Relaxed structures from a DFT study of the reaction Si-CH3 + H2 → Si-H + CH4 of one molecule with one Si-CH3 bond in hydrogenated amorphous silicon carbonitride (SiCN:H) with 39% H (modelled as Si36N22C28H54)

They can include metastable forms, forms that only their symmetry keeps from distorting, and reference structures, such as a clean host or a free molecule. Many lattices were held, and may come from another functional. Learned potentials proposed many of the starting structures, and made any amorphous part.

A cell of the film after the reaction, with the volatile product taken out (27 C, 52 H, 22 N and 36 Si atoms), relaxed in r2SCAN+rVV10:
137
Lattice="11.5693 0.2679 -0.4327 0.2692 11.4984 0.0281 -0.4302 0.0328 11.6362" pbc="T T T"
Si 4.57 1.29 -0.062
N 2.423 6.82 -0.053
H 5.477 7.748 -0.133
C 7.864 11.031 0.242
Si 8.809 0.946 0.444
H 8.261 3.359 0.411
N 4.948 2.94 0.523
C 5.357 6.83 0.452
H 0.393 3.412 0.698
H 0.45 5.312 0.682
H 3.556 9.688 0.832
C 0.178 2.367 0.909
H 11.404 8.411 0.85
C 8.004 2.554 1.119
Si 3.4 3.628 1.075
Si 3.659 6.735 1.208
H 6.129 6.819 1.228
H 4.774 10.773 1.209
Si 1.757 1.456 1.32
H 11.011 2.658 1.277
C 0.718 8.792 1.258
Si 0.339 10.622 1.325
C 5.042 0.209 1.368
C 10.16 0.247 1.685
Si 6.263 3.036 1.687
Si 6.969 10.979 1.944
H 10.703 1.139 2.025
H 8.571 2.807 2.034
N 1.778 11.365 1.971
H 6.415 4.468 2.064
C 3.343 5.143 2.095
C 2.893 2.354 2.402
H 4.046 8.861 2.439
H 11.55 6.803 2.538
C 3.453 7.958 2.623
Si 4.302 1.196 2.736
H 4.26 4.992 2.693
Si 1.64 8.374 2.84
N 6.271 9.727 2.979
N 7.778 0.317 3.094
N 5.709 2.164 3.109
H 6.863 8.937 3.241
H 9.614 9.717 3.42
Si 9.671 11.205 3.355
C 0.891 6.82 3.508
Si 2.098 5.408 3.563
Si 2.113 11.254 3.649
H 5.614 6.677 3.795
Si 2.072 2.584 4.039
N 1.12 4.034 4.042
N 1.453 9.701 3.953
Si 6.86 1.374 4.128
C 3.914 11.512 4.067
Si 4.282 7.244 4.172
N 1.035 1.18 4.267
H 7.328 3.556 4.41
Si 5.335 10.306 4.376
H 0.606 6.948 4.562
N 7.712 2.696 4.8
H 10.709 5.618 4.834
N 3.319 5.841 4.783
H 1.176 9.417 4.88
N 10.527 11.643 4.925
Si 11.376 1.488 5.029
N 10.497 2.984 5.028
H 5.429 4.341 5.12
C 5.901 0.309 5.299
C 4.736 8.726 5.302
Si -0.042 4.13 5.378
H 9.513 8.572 5.391
Si 4.151 0.989 5.6
C 3.212 2.697 5.574
Si 4.043 4.461 5.64
Si 8.972 3.026 5.907
H 3.858 9.025 5.894
H 5.499 8.385 6.019
H 8.326 9.697 6.071
C 9.315 9.249 6.228
H 6.771 11.65 6.23
H 8.823 4.447 6.312
H 1.516 10.061 6.369
Si 10.645 10.55 6.367
H 0.783 8.437 6.454
N 0.915 4.119 6.823
N 0.73 1.358 6.932
C 0.781 9.441 6.902
Si 1.893 2.694 7.007
H 1.455 4.972 6.974
N 3.803 0.209 7.089
H 9.275 8.648 7.142
H 4.499 10.781 7.147
N 8.539 2.062 7.332
N 4.037 4.865 7.319
H 7.602 2.455 7.502
H 4.147 5.838 7.584
H 5.483 2.829 8.099
H 7.174 10.946 8.096
C 10.62 11.428 8.052
H 2.875 8.563 8.448
Si 0.324 0.76 8.489
Si 4.304 3.651 8.52
Si 1.657 9.425 8.55
Si 3.286 0.7 8.638
Si 8.805 0.86 8.559
C 2.804 2.535 8.62
H 0.787 6.019 8.842
H 11.276 4.952 8.853
N 7.747 11.271 8.87
C 2.043 11.184 9.034
H 10.889 6.63 9.314
H 9.263 8.545 9.323
H 5.566 1.04 9.461
C 0.129 5.635 9.627
Si 10.897 10.281 9.579
N 0.18 2.089 9.665
H 4.637 4.319 9.794
N 0.608 8.812 9.819
C 4.661 0.627 9.913
H 6.645 9.218 9.991
C 9.392 9.297 10.117
H 5.161 11.068 10.141
Si 1.776 2.616 10.19
H 8.515 2.593 10.225
C 8.99 1.603 10.316
Si 7.765 10.17 10.251
Si 10.791 1.76 10.58
H 3.567 9.381 10.776
Si 1.901 11.188 10.864
H 9.651 8.736 11.021
Si 1.042 5.454 11.226
C 0.037 11.215 11.228
N 1.993 3.995 11.252
C 2.304 1.301 11.396
H 5.099 6.01 11.421
Si 1.359 8.442 11.379
H 6.608 11.618 11.406
C 2.75 9.649 11.456

A cell of the film after the gas was taken out (28 C, 54 H, 22 N and 36 Si atoms), relaxed in r2SCAN+rVV10:
140
Lattice="11.5693 0.2679 -0.4327 0.2692 11.4984 0.0281 -0.4302 0.0328 11.6362" pbc="T T T"
C 7.867 11.079 0.062
H 8.262 3.407 0.23
Si 8.811 0.995 0.263
N 4.954 2.99 0.343
C 5.365 6.891 0.275
H 0.395 3.465 0.518
H 0.463 5.364 0.518
C 0.18 2.421 0.729
H 11.41 8.463 0.672
H 3.556 9.743 0.654
C 8.008 2.603 0.939
Si 3.407 3.679 0.897
Si 3.666 6.79 1.03
H 6.138 6.816 1.047
H 4.777 10.822 1.027
Si 1.76 1.51 1.141
H 11.015 2.712 1.099
C 0.724 8.845 1.078
Si 0.343 10.675 1.145
C 5.044 0.257 1.188
C 10.162 0.298 1.504
Si 6.269 3.084 1.508
H 10.705 1.192 1.843
Si 6.972 11.027 1.764
N 1.779 11.421 1.794
H 8.576 2.857 1.853
H 6.42 4.516 1.888
C 3.353 5.197 1.915
C 2.897 2.406 2.223
H 4.056 8.914 2.26
H 11.557 6.858 2.364
C 3.46 8.012 2.445
H 4.27 5.047 2.513
Si 4.304 1.245 2.556
Si 1.646 8.43 2.66
N 6.27 9.775 2.799
N 7.781 0.361 2.914
N 5.712 2.21 2.927
H 6.863 8.988 3.065
H 9.626 9.769 3.244
Si 9.677 11.258 3.177
C 0.902 6.874 3.329
Si 2.108 5.461 3.382
Si 2.109 11.312 3.474
H 5.621 6.731 3.618
N 1.452 9.756 3.773
Si 6.866 1.421 3.947
Si 2.078 2.636 3.86
N 1.131 4.087 3.86
C 3.912 11.565 3.889
Si 4.288 7.297 3.994
N 1.03 1.24 4.09
H 7.307 3.597 4.224
Si 5.334 10.358 4.197
H 0.623 7.003 4.384
N 7.716 2.745 4.608
H 10.757 5.695 4.636
N 3.327 5.892 4.604
H 1.163 9.472 4.696
N 10.531 11.703 4.744
Si 11.366 1.558 4.854
N 10.49 3.061 4.868
H 5.438 4.388 4.926
C 5.903 0.357 5.118
C 4.738 8.778 5.125
Si -0.028 4.19 5.198
H 9.526 8.623 5.212
Si 4.155 1.04 5.421
C 3.219 2.749 5.396
Si 4.055 4.509 5.455
H 8.558 5.564 5.477
Si 8.948 3.11 5.742
H 3.86 9.075 5.717
H 5.503 8.439 5.842
H 8.333 9.744 5.888
H 6.506 0.196 6.02
C 9.324 9.301 6.047
H 1.524 10.112 6.186
Si 10.65 10.608 6.186
C 8.647 4.86 6.312
H 0.786 8.491 6.275
N 0.931 4.182 6.643
C 0.786 9.496 6.721
N 0.729 1.419 6.754
Si 1.898 2.75 6.829
H 1.486 5.03 6.774
N 3.806 0.261 6.91
H 7.704 4.889 6.872
H 9.44 5.223 6.975
H 9.287 8.701 6.963
H 4.503 10.833 6.969
N 8.522 2.079 7.13
N 4.067 4.912 7.135
H 7.553 2.406 7.261
H 4.184 5.884 7.402
H 5.488 2.858 7.903
H 7.178 10.989 7.917
C 10.626 11.48 7.874
Si 0.327 0.815 8.309
Si 4.32 3.692 8.334
H 2.88 8.62 8.267
Si 8.806 0.906 8.376
C 2.81 2.589 8.441
Si 1.662 9.48 8.368
Si 3.29 0.753 8.459
H 11.255 4.995 8.716
H 0.777 6.035 8.662
N 7.749 11.316 8.692
C 2.046 11.239 8.853
H 10.895 6.692 9.144
H 9.269 8.591 9.147
H 5.572 1.088 9.283
Si 10.902 10.332 9.398
N 0.183 2.144 9.487
C 0.122 5.681 9.464
H 4.673 4.352 9.607
N 0.614 8.863 9.637
C 4.665 0.677 9.734
H 6.653 9.259 9.815
C 9.399 9.346 9.938
H 8.511 2.64 10.044
Si 1.78 2.67 10.012
H 5.162 11.117 9.961
C 8.991 1.653 10.134
Si 7.77 10.216 10.072
Si 10.792 1.812 10.4
H 3.573 9.437 10.6
Si 1.904 11.242 10.683
H 9.659 8.787 10.842
C 0.041 11.267 11.049
N 2 4.049 11.074
Si 1.049 5.507 11.056
C 2.307 1.354 11.217
H 5.085 6.107 11.195
Si 1.363 8.496 11.198
H 6.611 11.665 11.225
C 2.753 9.703 11.276
Si 4.144 1.373 11.395
N 2 6.907 11.404
H 5.077 7.871 11.382

A cell of the film with the gas or its products, at a minimum along the reaction's path (28 C, 56 H, 22 N and 36 Si atoms), relaxed in r2SCAN+rVV10:
142
Lattice="11.2074 -0.1609 0 -0.1613 11.5685 -0.4409 -0.002 -0.445 11.0987" pbc="T T T"
C 5.5 8.339 -0.26
C 0.948 7.963 -0.204
Si 3.674 2.135 -0.038
H 0.041 8.511 0.091
N 3.273 3.818 0.215
N 8.071 6.795 0.204
N 6.473 10.958 0.209
C 5.572 2.384 0.32
Si 4.604 6.847 0.398
Si 7.39 5.226 0.511
H 6.206 0.299 0.72
N 5.647 5.447 0.69
H 1.477 7.63 0.682
H 10.009 10.729 0.669
N 9.004 10.642 0.786
Si 2.813 11.017 0.83
H 8.47 7.272 1.008
Si 5.759 9.645 0.993
Si 4.815 3.98 1.06
H 5.85 1.809 1.213
N 3.143 1.183 1.309
H 0.586 11.214 1.397
H 2.976 8.078 1.738
N 4.248 10.223 1.653
H 0.275 2.205 1.907
C 3.633 7.229 1.922
H 7.838 3.338 2.01
N 7.047 9.123 2.014
C 1.378 10.713 1.96
C 8.014 4.421 2.09
H 1.108 9.654 2.062
H 9.09 4.56 2.245
H 3.017 6.355 2.159
Si 8.532 9.939 2.327
H 0.511 4.753 2.55
H 6.9 8.283 2.569
H 9.558 8.902 2.613
H 10.412 11.111 2.582
C 4.221 3.609 2.761
H 4.24 7.478 2.79
Si 3.431 1.917 2.919
H 3.504 4.399 3.019
H 7.488 4.773 2.986
H 5.697 1.241 3.301
H 8.927 7.134 3.284
Si 4.424 10.719 3.323
Si 0.404 2.541 3.352
N 0.428 4.262 3.434
H 8.372 6.65 3.399
H 5.005 3.63 3.519
C 4.747 0.957 3.774
H 1.222 7.223 3.767
H 5.76 7.446 3.844
N 8.445 10.877 3.892
Si 1.711 -0.177 4.148
C 1.944 1.745 4.079
H 9.373 2.205 4.061
H 3.805 6.103 4.137
N 2.934 10.515 4.238
N 10.258 1.744 4.276
N 5.782 10.079 4.277
Si 10.185 0.009 4.35
H 7.131 1.909 4.655
C 1.287 6.829 4.792
N 0.187 11.145 4.818
H 5.108 4.701 4.902
Si 0.51 5.117 4.932
Si 5.709 8.458 4.938
Si 7.085 11.085 4.998
H 9.349 5.678 5.083
Si 3.113 6.79 5.224
H 8.16 8.229 5.307
H 0.728 7.531 5.427
Si 4.965 1.278 5.589
C 6.822 1.365 5.558
C 10.029 5.09 5.706
Si 2.188 2.537 5.833
H 9.605 4.087 5.823
C 4.005 8.377 5.764
N 1.533 4.155 5.949
C 7.294 7.962 5.929
Si 3.368 10.171 5.869
H 7.272 4.561 6.002
H 7.254 6.867 6.01
Si 4.848 4.382 6.322
C 3.999 2.65 6.417
H 9.491 1.913 6.535
N 4.647 -0.092 6.693
H 10.06 5.555 6.699
C 6.679 4.159 6.835
C 3.652 5.807 6.831
H 0.15 2.165 6.871
C 7.261 10.659 6.893
Si 0.709 -0.125 6.971
C 1.104 1.677 7.117
Si 7.197 2.353 7.091
C 2.028 10.42 7.139
H 1.585 9.432 7.294
Si 2.042 5.015 7.375
Si 4.166 7.505 7.391
H 10.105 9.725 7.413
C 8.948 1.879 7.485
H 1.075 6.123 7.628
Si 7.158 8.867 7.556
C 10.3 10.788 7.623
H 6.943 4.76 7.711
Si 5.82 -0.168 7.987
N 5.645 8.128 8.027
Si 8.803 0.132 8.195
Si 4.417 2.281 8.248
H 9.488 2.487 8.221
C 6.114 1.601 8.426
H 10.739 10.791 8.637
H 0.671 8.778 8.714
Si 2.924 11.024 8.749
Si 1.552 2.263 8.81
N 2.004 3.962 8.766
N 3.238 8.119 8.772
N 4.619 3.859 8.932
C 4.738 10.591 8.958
H 6.938 6.243 9.151
H 9.099 8.603 9.221
C 3.104 1.32 9.325
H 5.541 4.101 9.282
H 7.895 4.077 9.284
C 8.022 8.822 9.321
Si 4.778 8.782 9.362
H 3.254 6.617 9.643
Si 1.801 8.61 9.655
H 0.434 2.061 9.778
Si 3.269 4.324 9.893
C 8.331 0.467 10.025
Si 6.945 1.875 10.09
Si 7.192 7.317 10.146
C 7.856 3.553 10.246
H 5.12 -0.351 10.266
N 2.342 10.171 10.264
N 3.412 5.913 10.368
H 0.614 6.623 10.351
H 9.238 0.931 10.454
H 8.915 3.333 10.464
Si 7.965 10.407 10.495

A cell of the film with the gas or its products, at a minimum along the reaction's path (28 C, 56 H, 22 N and 36 Si atoms), relaxed in r2SCAN+rVV10:
142
Lattice="11.2074 -0.1609 0 -0.1613 11.5685 -0.4409 -0.002 -0.445 11.0987" pbc="T T T"
C 5.661 8.304 -0.271
Si 3.858 2.103 -0.011
H 0.12 8.365 0.049
N 8.263 6.784 0.139
H 1.343 7.059 0.084
N 6.618 10.909 0.242
C 5.763 2.327 0.34
N 3.479 3.778 0.272
Si 7.641 5.204 0.501
Si 4.888 6.793 0.478
H 6.342 0.248 0.709
N 5.897 5.364 0.659
H 10.146 10.556 0.68
N 9.137 10.496 0.793
Si 2.928 10.999 0.843
H 8.71 7.267 0.914
Si 5.875 9.597 1.008
Si 5.042 3.925 1.08
H 6.045 1.748 1.23
N 3.315 1.163 1.329
H 2.44 8.121 1.369
N 4.346 10.161 1.665
H 0.926 -0.051 1.864
H 0.503 2.338 1.903
H 4.481 7.128 1.861
N 7.136 9.058 2.048
H 1.007 9.854 1.98
C 1.454 10.85 1.955
C 8.31 4.615 2.142
H 9.403 4.549 2.161
H 2.249 6.642 2.318
C 2.021 7.708 2.28
H 0.939 7.856 2.289
H 7.92 3.61 2.361
Si 8.639 9.84 2.359
H 6.973 8.213 2.59
H 10.505 10.917 2.608
H 0.585 4.825 2.68
H 9.59 8.738 2.69
C 4.437 3.591 2.785
Si 3.585 1.919 2.937
H 3.75 4.414 3.025
H 7.99 5.274 2.959
H 2.476 8.232 3.12
H 5.832 1.209 3.317
Si 4.535 10.698 3.327
Si 0.561 2.574 3.372
N 0.55 4.293 3.544
H 5.214 3.585 3.55
C 4.879 0.933 3.788
H 5.716 7.446 3.787
H 9.499 2.114 3.899
N 8.553 10.829 3.9
H 3.691 6.205 4.032
C 2.093 1.778 4.113
Si 1.84 -0.137 4.169
N 10.382 1.677 4.169
N 3.045 10.523 4.247
Si 10.302 -0.053 4.331
H 0.928 7.455 4.317
N 5.878 10.057 4.289
H 7.261 1.885 4.667
N 0.316 11.168 4.832
H 5.214 4.743 4.898
Si 5.763 8.425 4.912
Si 7.193 11.053 5.003
Si 0.568 5.09 5.078
C 1.266 6.834 5.147
H 9.428 5.663 5.175
H 8.22 8.152 5.243
Si 3.137 6.801 5.262
Si 5.092 1.264 5.606
C 6.948 1.34 5.567
H 9.596 3.989 5.732
C 10.05 4.984 5.771
C 4.079 8.37 5.78
Si 2.32 2.538 5.882
C 7.359 7.914 5.884
Si 3.486 10.175 5.879
H 7.396 4.532 5.996
H 7.304 6.822 5.996
H 0.836 7.29 6.049
N 1.631 4.135 6.05
Si 4.973 4.386 6.313
C 4.137 2.65 6.441
H 9.619 1.855 6.531
N 4.773 -0.098 6.71
C 6.803 4.137 6.831
H 10.019 5.331 6.811
C 3.767 5.791 6.83
H 0.293 2.176 6.943
C 7.375 10.628 6.891
Si 0.836 -0.123 6.99
Si 7.33 2.329 7.097
C 2.161 10.431 7.148
C 1.242 1.672 7.173
H 1.723 9.439 7.277
Si 4.275 7.482 7.393
H 10.233 9.695 7.361
C 9.079 1.836 7.485
Si 2.182 4.996 7.456
Si 7.266 8.833 7.522
C 10.422 10.75 7.612
H 7.076 4.743 7.703
H 1.215 6.077 7.771
Si 5.944 -0.186 8.003
N 5.759 8.098 8.017
Si 8.928 0.086 8.195
H 9.634 2.439 8.213
Si 4.567 2.297 8.281
C 6.258 1.587 8.448
H 0.818 8.909 8.638
H 10.847 10.719 8.63
N 3.36 8.062 8.798
Si 3.057 11.004 8.771
Si 1.712 2.251 8.871
N 2.176 3.951 8.855
N 4.77 3.879 8.979
C 4.867 10.554 8.974
H 7.059 6.204 9.128
H 9.23 8.576 9.172
H 8.097 4.014 9.309
H 5.702 4.105 9.314
C 8.152 8.785 9.279
C 3.265 1.303 9.359
Si 4.904 8.737 9.367
Si 1.89 8.59 9.599
H 0.595 2.043 9.839
H 0.309 6.845 9.772
H 3.38 6.622 9.882
C 8.479 0.402 10.036
Si 3.439 4.322 9.987
Si 7.121 1.828 10.108
Si 7.343 7.287 10.106
H 5.254 -0.397 10.287
C 8.078 3.485 10.271
N 2.459 10.126 10.282
H 9.395 0.859 10.455
H 9.138 3.24 10.455
Si 8.101 10.336 10.505
N 3.562 5.894 10.582
C 0.865 7.364 10.564

A cell of the film after the reaction, with the volatile product taken out (27 C, 52 H, 22 N and 36 Si atoms), relaxed in r2SCAN+rVV10:
137
Lattice="11.2074 -0.1609 0 -0.1613 11.5685 -0.4409 -0.002 -0.445 11.0987" pbc="T T T"
C 5.631 8.301 -0.263
Si 3.813 2.101 -0.025
C 1.278 7.996 0.02
N 3.428 3.782 0.232
N 8.224 6.779 0.161
N 6.593 10.911 0.246
C 5.713 2.336 0.335
H 0.36 8.507 0.346
Si 7.577 5.21 0.526
Si 4.806 6.8 0.457
H 6.314 0.248 0.718
N 5.83 5.387 0.692
H 10.123 10.55 0.672
N 9.115 10.507 0.794
Si 2.92 10.992 0.846
H 8.659 7.264 0.943
H 1.937 7.849 0.878
Si 5.857 9.595 1.011
Si 4.975 3.935 1.07
H 5.995 1.76 1.226
N 3.275 1.157 1.321
H 0.701 11.277 1.419
N 4.333 10.152 1.669
H 4.258 7.142 1.798
H 0.444 2.19 1.888
N 7.123 9.055 2.045
C 1.475 10.74 1.975
H 1.17 9.693 2.074
C 8.232 4.61 2.169
H 9.326 4.555 2.206
H 7.848 3.6 2.375
Si 8.623 9.84 2.355
H 0.705 4.717 2.558
H 6.965 8.206 2.582
H 10.503 10.955 2.604
H 9.586 8.748 2.679
C 4.363 3.586 2.77
Si 3.552 1.901 2.928
H 3.664 4.399 3.009
H 7.891 5.259 2.986
H 5.809 1.197 3.307
Si 0.528 2.509 3.34
Si 4.517 10.687 3.331
N 0.537 4.23 3.432
H 5.143 3.599 3.531
C 4.855 0.925 3.779
H 1.254 7.221 3.787
H 5.735 7.457 3.784
N 8.542 10.822 3.899
H 9.478 2.12 3.954
H 3.844 6.241 3.971
C 2.064 1.736 4.094
Si 1.821 -0.176 4.167
N 10.361 1.676 4.207
Si 10.288 -0.057 4.341
N 5.872 10.061 4.286
N 3.031 10.502 4.256
H 7.237 1.881 4.662
C 1.365 6.81 4.802
N 0.297 11.138 4.834
H 5.226 4.703 4.88
Si 0.607 5.088 4.929
Si 5.773 8.433 4.912
H 9.478 5.717 5.008
Si 7.184 11.053 5
Si 3.201 6.801 5.178
H 8.228 8.163 5.252
H 0.806 7.481 5.469
Si 5.072 1.252 5.597
C 6.929 1.335 5.564
C 10.103 5.078 5.644
H 9.635 4.089 5.694
Si 2.298 2.524 5.845
C 4.085 8.369 5.775
C 7.364 7.918 5.886
Si 3.465 10.156 5.888
N 1.62 4.134 5.967
H 7.395 4.532 6
H 7.311 6.825 5.988
Si 4.965 4.37 6.297
C 4.115 2.639 6.42
H 9.605 1.865 6.538
N 4.747 -0.106 6.711
H 10.099 5.503 6.654
C 6.793 4.133 6.828
C 3.757 5.79 6.778
H 0.27 2.154 6.899
C 7.364 10.626 6.889
Si 0.818 -0.14 6.989
C 1.224 1.663 7.14
Si 7.312 2.325 7.094
C 2.131 10.397 7.168
H 1.686 9.41 7.334
Si 2.157 5.003 7.376
Si 4.261 7.476 7.383
H 10.225 9.693 7.402
C 9.06 1.839 7.49
Si 7.256 8.829 7.526
H 1.193 6.11 7.64
C 10.409 10.754 7.63
H 7.055 4.734 7.706
Si 5.929 -0.191 7.996
N 5.75 8.088 8.013
Si 8.91 0.089 8.201
H 9.606 2.445 8.222
Si 4.543 2.283 8.259
C 6.235 1.583 8.44
H 10.843 10.746 8.646
Si 1.685 2.259 8.83
N 2.146 3.963 8.786
N 3.358 8.059 8.801
H 0.776 8.664 8.818
Si 3.042 11.006 8.764
N 4.747 3.868 8.942
C 4.856 10.553 8.965
H 7.038 6.198 9.14
H 9.207 8.57 9.193
C 3.236 1.306 9.336
H 8.058 4.029 9.332
H 5.673 4.095 9.291
C 8.128 8.783 9.291
Si 4.901 8.736 9.361
Si 1.95 8.574 9.718
H 0.569 2.065 9.802
H 3.391 6.603 9.784
Si 3.407 4.313 9.932
C 8.447 0.409 10.039
Si 7.08 1.833 10.108
Si 7.315 7.281 10.12
H 5.241 -0.399 10.279
C 8.023 3.495 10.291
N 2.464 10.16 10.274
H 9.359 0.869 10.464
H 9.081 3.254 10.491
N 3.545 5.882 10.497
Si 8.075 10.342 10.508
H 0.989 6.565 10.741

A cell of the film with the gas or its products, at a minimum along the reaction's path (28 C, 56 H, 22 N and 36 Si atoms), relaxed in r2SCAN+rVV10:
142
Lattice="11.5422 -0.4428 -0.017 -0.4551 11.1188 -0.7802 -0.0184 -0.7588 11.5805" pbc="T T T"
H 0.418 0.923 -0.045
Si 1.537 5.228 0.044
Si 5.485 7.409 -0.022
Si 2.549 2.289 0.091
N -0.181 4.698 0.144
H 3.003 7.905 0.212
Si 4.779 4.494 0.269
H 4.463 0.825 0.367
N 5.656 3.039 0.578
H 6.086 8.636 0.57
Si 11.237 2.668 0.837
C 2.846 4.062 0.823
H 1.552 6.534 0.762
H 3.022 -0.003 0.944
H 9.802 2.287 0.949
C 3.562 0.952 0.977
H 10.731 10.481 1.041
Si 7.742 5.453 1.124
C 5.824 5.903 1.079
H 8.457 7.729 1.466
H 1.399 0.005 1.919
H 9.633 6.636 2.124
C 8.554 6.836 2.102
Si 6.274 3.082 2.156
N 7.8 3.979 2.167
H 4.52 9.201 2.189
H 0.09 10.272 2.428
C 0.489 -0.004 2.513
C 0.482 3.154 2.509
Si 2.221 3.819 2.6
H 6.966 9.055 2.59
H 2.934 10.254 2.616
Si 4.08 1.296 2.734
H 9.448 1.319 2.916
N 5.918 1.566 2.927
Si 5.533 5.766 2.97
H -0.11 3.854 3.109
N 5.198 4.081 3.083
H 10.402 4.975 3.177
H 1.27 5.861 3.185
Si 0.154 1.586 3.444
N 3.149 2.626 3.445
N 6.632 8.467 3.353
N 4.352 6.95 3.544
Si 4.913 8.592 3.472
N 2.033 5.296 3.564
N 3.614 0.041 3.788
N 9.996 1.16 3.764
Si 7.786 7.243 3.766
Si 8.146 4.375 3.894
H 7.29 10.387 3.966
H -0.069 7.574 4.059
H 10.036 9.967 4.098
C 9.926 4.958 4.165
C 6.895 5.745 4.298
Si 4.341 3.348 4.447
Si 3.163 6.166 4.534
Si 6.553 1.59 4.594
H 0.877 1.649 4.731
H 10.417 4.162 4.741
N 4.271 9.519 4.815
Si 10.394 6.602 4.942
N 8.982 7.597 4.938
C 10.764 9.895 4.911
C 7.893 2.903 4.989
H -0.404 9.325 4.966
C 7.629 0.222 5.241
Si 9.076 1.39 5.187
H 9.043 8.518 5.349
H 0.538 -0.161 5.439
Si 4.093 0.074 5.428
C 4.115 4.874 5.447
C 5.002 1.852 5.536
N 2.622 7.312 5.758
H 1.487 9.172 5.766
Si 5.827 5.611 5.881
H 6.411 8.01 5.959
H 1.05 4.47 6.225
Si 3.993 8.406 6.167
H 7.279 0.027 6.262
H 11.184 1.615 6.27
H 1.23 9.567 6.336
C 5.611 7.422 6.43
H 3.047 0.177 6.468
C 10.204 1.285 6.664
C 11.054 6.638 6.694
H 7.845 9.703 6.738
Si 7.906 3.46 6.802
Si 1.37 6.822 6.945
H 10.783 7.66 7.012
Si 3.315 4.716 7.076
C 1.503 4.998 7.074
Si 5.207 2.644 7.204
Si 10.612 -0.432 7.263
N 9.514 3.974 7.302
C 6.32 4.309 7.291
C 8.707 9.906 7.381
H 7.807 2.135 7.495
H 5.774 7.515 7.507
H 4.571 10.279 7.584
N 3.652 3.165 7.722
C 3.816 9.485 7.682
H 1.407 0.071 7.771
H 2.839 9.957 7.802
Si 10.026 5.54 7.89
H 7.996 6.793 7.928
H 8.986 8.97 7.879
Si 10.132 2.476 8.064
H 5.731 1.695 8.226
H 0.155 10.225 8.237
N 4.098 5.787 8.259
C 0.542 0.046 8.452
N 8.722 6.422 8.537
N 1.86 7.321 8.554
H 4.038 8.924 8.592
N 0.262 2.875 8.666
Si 0.827 4.494 8.741
H 8.824 -0.516 8.94
Si 5.55 5.048 8.935
H 1.429 8.128 8.992
H 3.435 0.909 9.332
Si 3.398 3.3 9.425
C 10.937 5.045 9.391
H 6.269 7.314 9.404
Si 0.95 1.508 9.51
Si 2.964 6.311 9.466
C 9.323 2.378 9.74
H 8.23 2.427 9.763
C 2.816 1.644 9.852
C 2.183 4.66 9.914
H -0.202 6.362 9.937
C 6.38 6.368 9.96
N 4.89 3.891 10.114
H 9.637 1.458 10.25
Si 8.198 6.23 10.182
Si 10.04 3.927 10.6
H 3.88 8.213 10.73
H 8.734 7.394 10.946
C 3.718 7.15 10.976
N 8.581 4.777 11.142
C 0.658 1.219 11.374
H 6.136 1.889 11.367
